Relaxed structures from a DFT study of a regular Ga-O bond near the interface of amorphous Al2O3 on amorphous InGa3Zn2O8

They can include metastable forms and reference structures, such as a clean host or a free molecule. Learned potentials proposed many of the starting structures, and made any amorphous part.

A reaction's end (Al52Ga30H2In10O159Zn20), relaxed in HSE06:
273
Lattice="11 0 0 0 11 0 0 0 25.3497" pbc="T T T"
Ga 8.441 3.735 0.144
O 7.89 9.334 0.084
O 0.262 9.917 0.231
In 2.601 3.983 0.42
Zn 7.494 0.227 0.682
Zn 3.603 0.762 0.658
O 6.755 6.656 0.775
Ga 9.554 9.082 0.845
Ga 5.66 5.203 1.019
O 3.818 5.615 0.987
O 5.345 8.623 0.977
O 9.109 5.233 1.103
Ga 3.278 7.394 1.097
H 4.841 9.456 1.079
O 5.838 3.236 1.225
In 10.973 6.167 1.194
O 1.438 7.748 1.19
O 9.025 2.702 1.606
Zn 10.968 2.874 1.636
O 0.376 0.948 1.725
O 3.005 2.356 1.681
H 5.943 8.474 1.763
O 3.31 10.148 1.755
Zn 1.395 9.916 1.869
O 8.902 10.509 2.117
O 6.236 0.385 2.212
O 9.721 7.757 2.225
O 0.857 4.465 2.275
Zn 8.05 6.515 2.332
Ga 6.028 2.131 2.652
O 5.764 5.515 2.941
O 3.8 7.783 2.897
O 6.941 8.106 3.028
Ga 10.198 0.393 3.074
Zn 8.628 3.81 3.097
Ga 2.774 2.009 3.455
O 0.259 9.802 3.529
Ga 3.728 9.847 3.538
Ga 5.468 7.223 3.608
In 7.16 10.062 3.555
O 4.606 2.502 3.897
O 7.289 2.542 3.916
O 0.792 6.716 3.851
Ga 10.527 8.053 3.876
Zn 4.6 4.529 4.01
O 2.683 0.326 4.083
Ga 1.176 4.81 4.057
O 8.523 5.384 4.097
O 9.996 1.772 4.303
Zn 2.588 7.166 4.433
O 5.283 9.774 4.485
O 1.721 2.959 4.571
O 2.963 5.253 4.699
O 8.532 10.693 4.959
O 2.825 8.938 5.12
Zn 1.399 10.329 5.087
Ga 8.258 1.556 5.174
O 5.061 7.235 5.386
Ga 5.404 2.457 5.62
O 9.899 8.048 5.575
O 5.834 4.264 5.683
O 0.379 4.681 5.767
Zn 10.661 2.848 5.859
In 7.796 4.975 6.022
O 6.578 1.147 6.066
Ga 4.472 8.878 6.094
O 8.691 2.877 6.479
In 2.32 3.883 6.521
Zn 10.657 6.374 6.518
Zn 4.748 5.795 6.593
In 9.056 9.607 6.71
O 0.433 10.34 6.691
O 3.966 2.473 6.766
O 4.47 10.474 7.074
O 7.039 9.207 7.268
O 0.921 2.448 7.446
O 9.08 5.733 7.372
O 1.222 7.129 7.407
Ga 6.255 10.851 7.395
O 3.374 5.142 7.727
Zn 1.492 0.568 7.792
O 6.253 5.973 7.793
Ga 0.768 8.805 7.769
O 4.128 8.09 7.923
O 8.834 0.293 8.11
Ga 4.414 1.986 8.473
In 8.057 2.253 8.502
O 10.039 8.871 8.483
O 6.114 1.243 8.677
Zn 2.732 6.718 8.696
In 6.127 7.852 8.828
O 1.95 9.668 8.831
Ga 3.82 9.838 8.786
O 3.144 0.804 8.959
Ga 0.386 2.744 9.226
Ga 5.601 4.855 9.174
Zn 8.818 5.152 9.174
O 7.209 3.987 9.286
O 9.683 3.25 9.524
O 0.233 0.902 9.742
O 4.492 3.373 9.667
O 5.486 9.764 9.663
Ga 9.578 10.968 9.81
O 1.597 3.963 9.88
O 7.741 7.371 10.023
Ga 9.458 7.948 9.953
O 4.893 6.312 10.074
O 10.041 6.258 10.326
Zn 1.892 0.108 10.404
Zn 6.32 0.298 10.566
O 8.222 1.056 10.587
O 2.016 6.951 10.604
Ga 3.079 3.387 10.857
O 9.793 9.506 11.01
In 0.681 5.414 11.207
O 2.991 9.796 11.257
O 2.466 1.773 11.542
In 9.171 2.634 11.692
Zn 7.86 6.322 11.763
Ga 4.488 6.369 11.858
Ga 2.204 8.287 11.885
O 5.35 1.03 12.087
O 10.978 3.578 12.091
O 3.582 4.679 12.083
O 8.216 4.475 12.184
Zn 3.711 0.137 12.496
O 6.12 6.899 12.505
O 10.325 1.07 12.833
Ga 1.103 1.524 12.827
Ga 9.883 9.129 12.868
O 3.507 7.501 12.985
O 8.545 7.854 12.986
O 0.655 8.349 13
O 0.68 5.671 13.304
Ga 6.231 1.845 13.441
O 2.025 0.032 13.499
O 8.071 2.109 13.636
Ga 6.8 8.248 13.599
O 6.03 3.654 13.717
Zn 4.16 4.116 13.796
O 6.615 10.041 13.82
Al 0.177 4.083 13.861
Al 7.856 4.093 13.864
O 1.403 2.807 14.038
Al 0.751 7.087 14.286
O 9.744 10.033 14.464
Ga 9.478 0.952 14.596
O 9.564 4.042 14.622
O 7.536 5.601 14.838
Al 3.792 7.519 14.845
O 4.251 5.719 15.016
O 5.564 1.355 15.146
O 5.829 7.619 15.14
O 3.47 9.317 15.107
Al 2.097 10.471 15.149
O 2.143 6.828 15.277
O 10.386 7.287 15.345
Al 6.529 10.842 15.357
O 3.357 3.439 15.522
Al 5.916 5.803 15.658
Al 8.833 6.489 15.747
Al 1.536 2.529 15.811
Al 2.585 5.144 15.847
O 8.115 0.393 15.935
O 10.603 1.927 15.877
O 0.888 4.315 15.858
O 2.355 0.971 16.026
Al 10.017 8.998 15.963
O 0.759 9.643 16.015
O 8.337 8.209 16.112
Al 4.861 2.704 16.18
Al 9.881 3.569 16.393
O 5.88 4.136 16.512
O 5.827 9.796 16.559
Al 6.683 8.215 16.781
Al 4.163 9.355 16.769
O 8.19 2.887 16.978
O 9.087 5.194 16.963
O 4.117 7.638 17.009
O 6.774 6.369 17.215
Al 7.408 4.438 17.378
Al 8.066 1.222 17.505
O 2.68 5.304 17.591
O 2.973 10.208 17.608
O 4.42 1.933 17.661
Al 1.237 9.625 17.743
O 1.671 2.582 17.753
Al 2.793 1.03 17.888
Al 2.948 6.971 18.133
O 10.305 9.129 18.075
O 10.465 3.49 18.192
O 1.506 7.971 18.247
Al 1.324 4.342 18.34
O 6.664 0.619 18.379
O 9.515 0.852 18.449
Al 0.066 1.82 18.512
O 6.979 8.516 18.51
O 1.027 0.217 18.552
O 0.264 5.738 18.619
Al 9.604 5.063 18.954
Al 7.379 6.82 18.969
Al 10.875 7.444 18.978
O 7.634 4.776 19.108
O 9.128 6.862 19.11
Al 5.258 1.527 19.194
Al 9.623 10.297 19.31
Al 6.504 9.967 19.534
O 4.763 9.356 19.551
O 3.474 0.942 19.657
O 3.582 6.781 19.746
O 2.066 4.241 20.054
O 6.072 6.423 20.115
O 0.633 1.902 20.219
O 6.042 2.894 20.151
O 8.155 10.21 20.22
Al 1.177 0.153 20.435
Al 6.276 4.68 20.536
Al 5 7.84 20.536
O 5.764 0.431 20.627
O 2.269 9.719 20.613
O 9.923 4.679 20.676
O 0.317 7.475 20.696
O 10.638 10.313 20.715
Al 3.928 10.495 20.651
Al 3.092 5.498 20.83
Al 1.487 3.012 21.214
O 6.426 8.756 21.265
Al 6.688 1.762 21.468
O 4.516 4.654 21.495
Al 0.211 5.775 21.53
Al 1.868 8.131 21.526
O 8.354 2.347 21.901
O 1.95 6.25 21.924
O 3.774 8.091 21.887
Al 7.79 9.615 21.859
O 7.302 4.871 22.026
Al 8.971 4.168 22.099
O 1.155 0.413 22.236
O 2.844 2.416 22.231
O 0.635 3.982 22.365
Al 10.786 10.189 22.53
O 4.033 10.905 22.484
O 9.281 9.071 22.644
Al 4.265 3.351 22.668
O 7.256 0.147 22.781
O 5.723 2.371 22.837
O 9.994 5.955 22.809
Al 2.614 0.804 23.029
O 0.964 8.837 23.019
Al 8.611 1.423 23.422
Al 9.432 7.466 23.444
Al 6.738 5.721 23.5
Al 4.315 7.971 23.524
Al 5.531 10.856 23.478
O 10.091 0.499 23.806
O 9.402 3.609 23.843
O 5.268 6.565 23.847
O 7.751 7.143 23.755
O 5.607 9.154 23.916
Al 0.151 3.982 24.02
O 4.149 3.464 24.425
O 2.177 0.556 24.686
Al 5.845 2.619 24.745
O 6.785 4.36 24.686
O 2.99 8.122 24.698
Al 1.127 8.429 24.772
O 5.235 0.853 24.923
O 7.641 1.856 24.858
O 10.375 7.698 24.936
Al 6.696 8.051 24.947
O 1.042 5.163 24.977
O 0.586 2.608 25.061
Al 0.448 0.775 25.159

A reaction's end (Al52Ga30H2In10O159Zn20), relaxed in HSE06:
273
Lattice="11 0 0 0 11 0 0 0 25.3497" pbc="T T T"
O 7.835 9.344 0.126
Ga 8.465 3.815 0.21
O 0.232 9.926 0.232
In 2.647 4.047 0.465
Zn 7.445 0.237 0.636
Zn 3.58 0.746 0.658
O 6.833 6.733 0.842
O 5.161 8.457 0.812
Ga 9.528 9.063 0.848
H 4.841 9.364 0.856
O 3.885 5.675 0.963
Ga 3.431 7.52 1.018
Ga 5.691 5.189 1.063
O 9.156 5.287 1.187
In 0.049 6.206 1.199
O 1.519 7.781 1.161
O 5.853 3.224 1.252
O 9.062 2.712 1.599
Zn 0.014 2.891 1.621
H 6.727 7.316 1.619
O 0.387 0.965 1.741
O 3.018 2.364 1.672
O 3.267 10.153 1.751
Zn 1.383 9.829 1.858
O 8.928 10.499 2.116
O 6.245 0.344 2.201
O 0.929 4.473 2.255
O 9.812 7.773 2.259
Ga 6.024 2.083 2.656
Zn 8.335 6.339 2.707
O 5.823 5.564 2.941
O 3.813 7.786 2.923
Ga 10.22 0.395 3.074
O 7.171 7.915 3.165
Zn 8.747 3.56 3.261
Ga 2.8 1.988 3.446
In 7.231 9.954 3.448
Ga 3.77 9.793 3.493
Ga 5.506 7.325 3.612
O 0.309 9.838 3.563
O 4.618 2.515 3.888
O 0.834 6.701 3.851
Ga 10.623 8.088 3.907
O 7.26 2.443 3.959
Zn 4.678 4.554 4.015
O 2.822 0.318 4.126
Ga 1.213 4.785 4.053
O 9.94 1.8 4.285
O 8.662 5.161 4.25
Zn 2.643 7.129 4.421
O 5.36 9.593 4.388
O 1.708 2.914 4.551
O 2.998 5.202 4.699
O 8.54 10.631 4.943
O 2.855 8.908 5.133
Zn 1.501 10.352 5.103
Ga 8.231 1.464 5.224
O 5.066 7.173 5.392
Ga 5.417 2.409 5.605
O 9.94 8.012 5.583
O 5.856 4.217 5.696
O 0.412 4.656 5.765
Zn 10.642 2.851 5.875
O 6.563 1.083 6.098
In 7.79 4.907 6.148
Ga 4.495 8.819 6.089
O 8.689 2.805 6.516
In 2.339 3.845 6.507
Zn 10.677 6.334 6.52
Zn 4.753 5.747 6.602
In 9.052 9.554 6.702
O 0.472 10.325 6.676
O 3.977 2.438 6.756
O 4.491 10.419 7.048
O 7.048 9.149 7.275
O 0.921 2.433 7.446
O 9.128 5.69 7.425
O 1.237 7.102 7.412
Ga 6.264 10.794 7.445
O 3.381 5.101 7.736
Ga 0.788 8.785 7.748
Zn 1.493 0.554 7.792
O 6.279 5.92 7.788
O 4.147 8.045 7.934
O 8.82 0.243 8.113
Ga 4.42 1.962 8.465
In 8.063 2.207 8.537
O 10.06 8.85 8.474
O 6.114 1.217 8.694
Zn 2.737 6.688 8.69
In 6.142 7.811 8.83
O 1.962 9.622 8.843
Ga 3.826 9.8 8.765
O 3.153 0.768 8.937
Ga 0.402 2.725 9.229
Ga 5.62 4.817 9.187
Zn 8.853 5.117 9.228
O 7.231 3.958 9.296
O 9.697 3.218 9.544
O 5.506 9.753 9.63
O 0.246 0.875 9.728
O 4.504 3.343 9.669
Ga 9.589 10.94 9.807
O 1.607 3.949 9.882
Ga 9.482 7.928 9.943
O 7.763 7.351 10.021
O 4.928 6.282 10.076
O 10.069 6.249 10.35
Zn 1.908 0.083 10.395
Zn 6.319 0.281 10.576
O 8.234 1.036 10.588
O 2.056 6.931 10.615
Ga 3.091 3.374 10.855
O 9.806 9.487 11.006
In 0.711 5.403 11.218
O 3.01 9.788 11.265
O 2.469 1.76 11.529
In 9.182 2.626 11.7
Zn 7.864 6.327 11.772
Ga 4.49 6.367 11.855
Ga 2.214 8.281 11.886
O 5.352 1.03 12.088
O 10.991 3.574 12.102
O 3.587 4.672 12.078
O 8.223 4.475 12.176
Zn 3.714 0.137 12.502
O 6.121 6.912 12.498
O 10.33 1.068 12.831
Ga 1.107 1.529 12.819
Ga 9.89 9.127 12.867
O 3.515 7.499 12.989
O 8.546 7.857 12.992
O 0.662 8.35 12.997
O 0.692 5.673 13.31
Ga 6.233 1.853 13.437
O 2.025 0.037 13.498
O 8.075 2.113 13.632
Ga 6.8 8.258 13.596
O 6.035 3.662 13.709
Zn 4.162 4.123 13.797
O 6.615 10.051 13.816
Al 0.189 4.087 13.873
Al 7.861 4.101 13.858
O 1.414 2.806 14.035
Al 0.755 7.093 14.288
O 9.744 10.038 14.46
Ga 9.482 0.956 14.595
O 9.565 4.049 14.618
O 7.538 5.613 14.83
Al 3.796 7.531 14.849
O 4.253 5.728 15.015
O 5.566 1.368 15.143
O 5.829 7.631 15.137
O 3.473 9.33 15.109
Al 2.1 10.485 15.15
O 2.146 6.843 15.282
O 10.388 7.299 15.344
Al 6.529 10.853 15.352
O 3.361 3.451 15.521
Al 5.919 5.814 15.652
Al 8.832 6.503 15.74
Al 1.542 2.542 15.808
O 0.891 4.327 15.834
Al 2.587 5.155 15.843
O 8.115 0.404 15.933
O 10.604 1.938 15.876
O 2.36 0.985 16.027
Al 10.018 9.011 15.963
O 0.758 9.662 16.013
O 8.336 8.222 16.108
Al 4.864 2.717 16.178
Al 9.875 3.58 16.389
O 5.882 4.149 16.506
O 5.827 9.81 16.555
Al 6.681 8.229 16.775
Al 4.163 9.371 16.774
O 8.186 2.902 16.976
O 9.084 5.208 16.957
O 4.117 7.653 17.007
O 6.772 6.382 17.21
Al 7.406 4.454 17.378
Al 8.06 1.237 17.501
O 2.676 5.315 17.587
O 2.971 10.229 17.608
O 4.423 1.956 17.663
O 1.671 2.603 17.748
Al 1.236 9.648 17.741
Al 2.795 1.052 17.889
Al 2.942 6.984 18.124
O 10.301 9.15 18.067
O 10.464 3.511 18.184
O 1.505 7.991 18.237
Al 1.325 4.358 18.349
O 6.658 0.643 18.378
O 9.511 0.872 18.442
O 1.023 0.24 18.549
Al 0.062 1.839 18.502
O 6.97 8.533 18.505
O 0.265 5.758 18.61
Al 9.602 5.085 18.943
Al 7.377 6.839 18.964
Al 10.871 7.466 18.96
O 7.632 4.797 19.108
O 9.125 6.884 19.088
Al 5.257 1.553 19.202
Al 9.612 10.316 19.303
O 4.752 9.39 19.537
Al 6.497 9.988 19.53
O 3.473 0.974 19.655
O 3.584 6.79 19.733
O 2.06 4.265 20.065
O 6.071 6.443 20.114
O 0.626 1.933 20.209
O 6.043 2.924 20.164
O 8.146 10.242 20.213
Al 1.157 0.183 20.434
Al 6.28 4.707 20.544
Al 4.994 7.866 20.511
O 5.766 0.462 20.634
O 2.252 9.754 20.61
Al 3.912 10.523 20.643
O 9.915 4.718 20.664
O 0.306 7.511 20.677
O 10.62 10.342 20.71
Al 3.086 5.528 20.838
Al 1.46 3.044 21.224
O 6.426 8.78 21.233
Al 6.71 1.796 21.473
O 4.512 4.691 21.522
Al 0.189 5.822 21.514
Al 1.845 8.168 21.523
O 8.363 2.424 21.926
O 1.928 6.281 21.916
O 3.77 8.121 21.854
Al 7.763 9.661 21.857
Al 8.991 4.254 22.128
O 7.287 4.909 22.053
O 1.123 0.458 22.23
O 2.814 2.466 22.259
O 0.581 4.005 22.367
Al 10.751 10.23 22.527
O 3.999 10.965 22.464
Al 4.259 3.373 22.681
O 9.244 9.114 22.655
O 7.264 0.223 22.756
O 5.713 2.377 22.847
O 9.943 6.009 22.766
Al 2.577 0.839 23.031
O 0.911 8.872 22.993
Al 8.61 1.484 23.436
Al 5.515 10.979 23.431
Al 6.729 5.785 23.501
Al 9.412 7.51 23.452
Al 4.308 8.083 23.496
O 10.069 0.53 23.813
O 7.744 7.184 23.809
O 5.619 9.274 23.825
O 9.394 3.695 23.895
O 5.315 6.713 23.899
Al 0.166 3.97 24.041
O 4.175 3.51 24.437
O 2.932 8.165 24.583
O 2.159 0.549 24.681
Al 1.126 8.46 24.744
Al 5.839 2.646 24.778
O 6.775 4.486 24.782
O 5.225 0.891 24.933
O 7.625 1.915 24.863
O 10.376 7.708 24.939
Al 6.585 8.125 24.912
O 1.063 5.16 24.975
O 0.577 2.594 25.056
Al 0.436 0.772 25.179
